Relaxed surfaces of La2GeTe (R-3m)

Miller indices refer to the conventional cell with roughly a = 4.5 Å, c = 22.2 Å. A slab's termination, or an adsorbate's site, needn't be the most stable one. Unless it was free, the lattice is the bulk crystal's, which may come from another functional.

A (10-14) slab (5 Ge, 10 La and 5 Te atoms), relaxed in r2SCAN:
20
Lattice="4.5053 0 0 0 9.1428 0 0 0 28.7031" pbc="T T F"
Te 2.253 2.336 7.838
La 0 4.819 7.968
Ge 2.253 6.858 8.034
La 0 9.009 8.111
Ge 0 0.013 11.135
La 2.253 7.026 11.051
La 2.253 2.117 11.233
Te 0 4.562 11.161
La 0 0.109 14.223
Ge 2.253 2.22 14.352
Te 2.253 6.791 14.352
La 0 4.331 14.481
La 2.253 2.323 17.471
Te 0 9.021 17.542
Ge 0 4.427 17.569
La 2.253 6.557 17.653
La 0 4.573 20.592
Ge 2.253 6.725 20.669
La 0 8.764 20.735
Te 2.253 2.105 20.865

A (10-17) slab (12 Ge, 24 La and 12 Te atoms), relaxed in r2SCAN:
48
Lattice="9.0105 0 0 -2.2526 11.8071 0 0 0 30.5469" pbc="T T F"
Te -0.002 6.849 7.828
La 2.141 4.7 8.689
La 6.87 4.697 8.69
Ge 0.004 2.67 9.236
Ge 4.499 2.743 9.156
La 2.266 0.723 9.689
La 6.745 0.737 9.713
Te 6.733 10.211 10.247
Te 2.275 10.203 10.266
La -0.002 7.869 10.906
La 4.506 7.932 11.165
Ge 2.272 5.816 11.515
Ge 6.738 5.811 11.51
La 4.504 3.749 12.017
La -0.001 3.736 12.072
Te 2.254 1.394 12.821
Te 6.757 1.402 12.84
La 6.77 10.857 13.544
La 2.242 10.872 13.577
Ge -0.003 8.795 14.007
Ge 4.508 8.802 14.029
La 2.236 6.736 14.46
La 6.774 6.736 14.46
Te 0.003 4.397 15.283
Te 4.502 4.402 15.264
La 2.27 2.063 16.087
La 6.741 2.063 16.087
Ge 4.508 0.004 16.539
Ge 6.755 11.804 16.518
La 0.011 9.734 16.97
La 4.494 9.748 17.002
Te 2.251 7.404 17.726
Te 6.758 7.397 17.707
La 0.001 5.05 18.53
La 4.506 5.062 18.475
Ge 2.234 2.982 19.032
Ge 6.778 2.988 19.037
La 0 0.867 19.382
La 4.507 0.93 19.641
Te -0.023 10.403 20.281
Te 4.53 10.395 20.3
La 6.771 8.062 20.834
La 2.24 8.076 20.858
Ge 4.501 6.129 21.311
Ge 0.006 6.056 21.391
La 2.364 4.098 21.858
La 6.646 4.101 21.857
Te 4.507 1.95 22.719

A (0001) slab (4 Ge, 8 La and 4 Te atoms), relaxed in r2SCAN:
16
Lattice="4.5053 0 0 0 7.8033 0 0 0 30.6769" pbc="T T F"
Te 0 0.087 8.001
La 2.253 6.637 9.834
La 0 2.493 9.996
Ge 0 5.17 11.531
Ge 2.253 1.316 11.617
La 2.253 3.938 13.234
La 0 7.777 13.278
Te 0 2.595 15.326
Te 2.253 6.509 15.351
La 2.253 1.327 17.399
La 0 5.166 17.443
Ge 2.253 3.934 19.146
Ge 0 7.788 19.06
La 2.253 6.611 20.681
La 0 2.466 20.843
Te 2.253 1.214 22.676

A (10-17) slab (6 Ge, 12 La and 6 Te atoms), relaxed in r2SCAN with the first 8 atoms held:
24
Lattice="4.5053 0 0 -2.2526 11.8071 0 0 0 29.7705" pbc="T T F"
Te 2.253 1.391 12.789
La 2.253 10.87 13.565
Ge 0 8.799 14.031
La 2.253 6.727 14.497
Te 0 4.399 15.273
La 2.253 2.071 16.05
Ge 0 0 16.516
La 0 9.736 16.982
Te 0 6.909 7.916
La 2.253 4.845 8.61
Ge 0 2.657 9.21
La 2.253 0.709 9.655
Te 2.253 10.228 10.326
La 0 7.873 10.933
Ge 2.253 5.805 11.618
La 0 3.747 12.016
Te 2.253 7.417 17.78
La 0 5.064 18.464
Ge 2.253 2.995 19.108
La 0 0.866 19.364
Te 0 10.468 20.411
La 2.253 8.115 20.84
Ge 0 6.085 21.433
La 2.253 4.199 21.78

A (11-26) slab (7 Ge, 14 La and 7 Te atoms), relaxed in r2SCAN:
28
Lattice="7.8033 0 0 2.6011 8.765 0 0 0 28.9589" pbc="T T F"
La 8.139 4.956 8.057
Te 1.357 2.083 8.618
Ge 2.704 6.302 8.871
La 5.062 7.941 9.661
La 3.902 3.779 9.866
Ge 6.536 5.321 10.497
Te 5.158 0.882 10.59
La 9.101 6.776 11.479
La 7.794 2.684 11.648
Ge 2.602 4.129 12.583
Te 3.895 8.52 12.568
La 5.196 5.548 13.402
La 3.914 1.531 13.617
Ge 6.503 2.976 14.479
Te 7.803 7.358 14.479
La 9.091 4.421 15.342
La 7.809 0.403 15.556
Ge 2.6 1.823 16.376
Te 3.909 6.196 16.39
La 5.212 3.267 17.311
La 6.506 7.94 17.48
Te 7.847 5.069 18.369
Ge 6.469 0.63 18.462
La 1.3 2.172 19.092
La 2.741 6.775 19.298
Ge 5.099 8.414 20.088
Te 3.845 3.868 20.341
La 4.867 0.995 20.902
